Relaxed structures: P63/mmc K3Sb(0001) on 4H SiC(10-10)

2 cells of K3Sb(0001) on 2 of SiC(10-10), with [11-20] along [1-210]; the film is strained by +1.9% and −3.6% in the plane and +0.5% along its normal. The learned potential PET-MAD placed the film on the substrate, for up to three pairs of terminations. DFT then relaxed up to 6 Å on each side of the interface, with the rest of the substrate held and the rest of the film rigid, and the same atoms of each slab alone.

The interface (56 C, 30 K, 10 Sb and 56 Si atoms), relaxed in r2SCAN+rVV10:
152
Lattice="6.1479 0 0 0 10.0628 0 0 0 60.48" pbc="T T F"
C 1.536 0.694 7.737
C 4.61 0.694 7.737
Si 1.536 2.399 7.798
Si 4.61 2.399 7.798
Si 3.072 9.985 8.346
Si 6.146 9.985 8.346
C 3.072 3.258 8.355
C 6.146 3.258 8.355
C 3.071 8.194 8.583
C 6.146 8.194 8.583
Si 3.072 5.066 8.652
Si 6.146 5.066 8.652
Si 1.535 7.62 9.317
Si 4.609 7.62 9.317
C 1.536 5.689 9.389
C 4.61 5.689 9.389
C 3.073 0.627 10.263
C 6.147 0.627 10.263
Si 0 2.467 10.298
Si 3.074 2.467 10.298
Si 1.536 0.002 11.134
Si 4.61 0.002 11.134
C 1.536 3.169 11.122
C 4.61 3.169 11.122
Si 1.537 5.047 11.194
Si 4.611 5.047 11.194
C 1.536 8.179 11.171
C 4.61 8.179 11.171
C 3.073 5.664 12.039
C 6.147 5.664 12.039
Si 0 7.579 12.032
Si 3.074 7.579 12.032
C 1.537 0.625 12.928
C 4.611 0.625 12.928
Si 1.537 2.516 12.928
Si 4.611 2.516 12.928
Si 0 0.001 13.816
Si 3.074 0.001 13.816
C 0 3.147 13.816
C 3.074 3.147 13.816
Si 0 5.033 13.816
Si 3.074 5.033 13.816
C 0 8.178 13.816
C 3.074 8.178 13.816
C 1.537 5.656 14.703
C 4.611 5.656 14.703
Si 1.537 7.548 14.703
Si 4.611 7.548 14.703
C 0 0.625 15.59
C 3.074 0.625 15.59
Si 0 2.516 15.59
Si 3.074 2.516 15.59
Si 1.537 0.001 16.478
Si 4.611 0.001 16.478
C 1.537 3.147 16.478
C 4.611 3.147 16.478
Si 1.537 5.033 16.478
Si 4.611 5.033 16.478
C 1.537 8.178 16.478
C 4.611 8.178 16.478
C 0 5.656 17.365
C 3.074 5.656 17.365
Si 0 7.548 17.365
Si 3.074 7.548 17.365
C 1.537 0.625 18.252
C 4.611 0.625 18.252
Si 1.537 2.516 18.252
Si 4.611 2.516 18.252
Si 0 0.001 19.14
Si 3.074 0.001 19.14
C 0 3.147 19.14
C 3.074 3.147 19.14
Si 0 5.033 19.14
Si 3.074 5.033 19.14
C 0 8.178 19.14
C 3.074 8.178 19.14
C 1.537 5.656 20.027
C 4.611 5.656 20.027
Si 1.537 7.548 20.027
Si 4.611 7.548 20.027
C 0.008 0.631 20.926
C 3.061 0.631 20.927
Si 0 2.533 20.936
Si 3.071 2.534 20.934
Si 1.534 0.014 21.832
Si 4.608 0.02 21.777
C 1.536 3.13 21.82
C 4.609 3.141 21.806
Si 1.535 5.011 21.825
Si 4.609 5.014 21.815
C 1.53 8.19 21.79
C 4.61 8.193 21.789
Si 3.071 7.502 22.605
Si 6.14 7.505 22.623
C 3.077 5.642 22.7
C 6.141 5.645 22.708
C 4.603 0.66 23.535
Si 4.606 2.582 23.646
C 1.532 0.661 23.715
Si 1.539 2.597 23.677
Si 3.135 0 24.438
Si 6.073 0.008 24.422
C 3.063 8.201 24.37
C 6.135 8.205 24.428
C 3.08 3.155 24.511
C 6.14 3.158 24.491
Si 3.098 4.999 24.568
Si 6.121 5.005 24.578
Si 1.543 7.413 24.952
Si 4.571 7.512 25.207
C 1.539 5.716 25.323
C 4.604 5.723 25.422
K 1.51 1.919 26.864
K 4.735 3.117 26.879
Sb 4.465 9.752 26.867
K 0.025 6.739 27.714
K 3.034 5.625 27.942
Sb 0.394 4.13 29.877
K 3.462 2.78 31.058
K 0.279 7.08 31.543
K 0.335 3.87 33.303
K 3.409 8.901 33.303
K 0.336 0.516 35.099
Sb 3.409 2.155 35.099
K 3.41 5.547 35.099
Sb 0.335 7.186 35.099
K 0.335 3.869 36.892
K 3.409 8.901 36.892
K 3.407 2.206 38.676
K 0.333 7.237 38.676
K 0.333 0.528 40.47
Sb 0.333 3.922 40.47
K 3.407 5.56 40.47
Sb 3.407 8.953 40.47
K 3.408 2.206 42.266
K 0.334 7.238 42.266
K 0.335 3.87 44.05
K 3.409 8.901 44.05
K 0.336 0.516 45.845
Sb 3.409 2.155 45.846
K 3.41 5.547 45.845
Sb 0.335 7.186 45.846
K 0.335 3.869 47.639
K 3.409 8.901 47.639
K 3.402 2.219 49.422
K 0.328 7.25 49.422
K 0.337 0.552 51.21
K 3.411 5.584 51.21
Sb 0.336 3.954 51.274
Sb 3.41 8.986 51.274
K 3.411 2.203 53.017
K 0.337 7.234 53.017

The strained slab of P63/mmc K3Sb(0001) alone (30 K and 10 Sb atoms), relaxed in r2SCAN+rVV10:
40
Lattice="6.1479 0 0 0 10.0628 0 0 0 38.4" pbc="T T F"
K 3.169 1.684 6.648
K 0.088 6.691 6.652
Sb 0.088 3.471 8.408
Sb 3.167 8.502 8.424
K 0.095 0.076 8.471
K 3.161 5.107 8.517
K 3.162 1.731 10.254
K 0.09 6.782 10.251
K 0.087 3.365 12.039
K 3.161 8.397 12.039
K 0.088 0.011 13.834
Sb 3.161 1.65 13.835
K 3.162 5.043 13.834
Sb 0.087 6.681 13.835
K 0.086 3.365 15.628
K 3.16 8.396 15.628
K 3.159 1.702 17.412
K 0.085 6.733 17.412
K 0.084 0.024 19.206
Sb 0.085 3.417 19.206
K 3.158 5.055 19.206
Sb 3.159 8.449 19.206
K 3.16 1.702 21.001
K 0.086 6.733 21.001
K 0.087 3.365 22.786
K 3.161 8.397 22.786
K 0.088 0.011 24.581
Sb 3.161 1.65 24.581
K 3.162 5.043 24.581
Sb 0.087 6.681 24.581
K 0.086 3.365 26.374
K 3.16 8.396 26.374
K 3.154 1.714 28.158
K 0.08 6.746 28.158
K 0.089 0.048 29.946
K 3.163 5.079 29.946
Sb 0.088 3.45 30.009
Sb 3.162 8.481 30.009
K 3.163 1.699 31.752
K 0.089 6.73 31.752
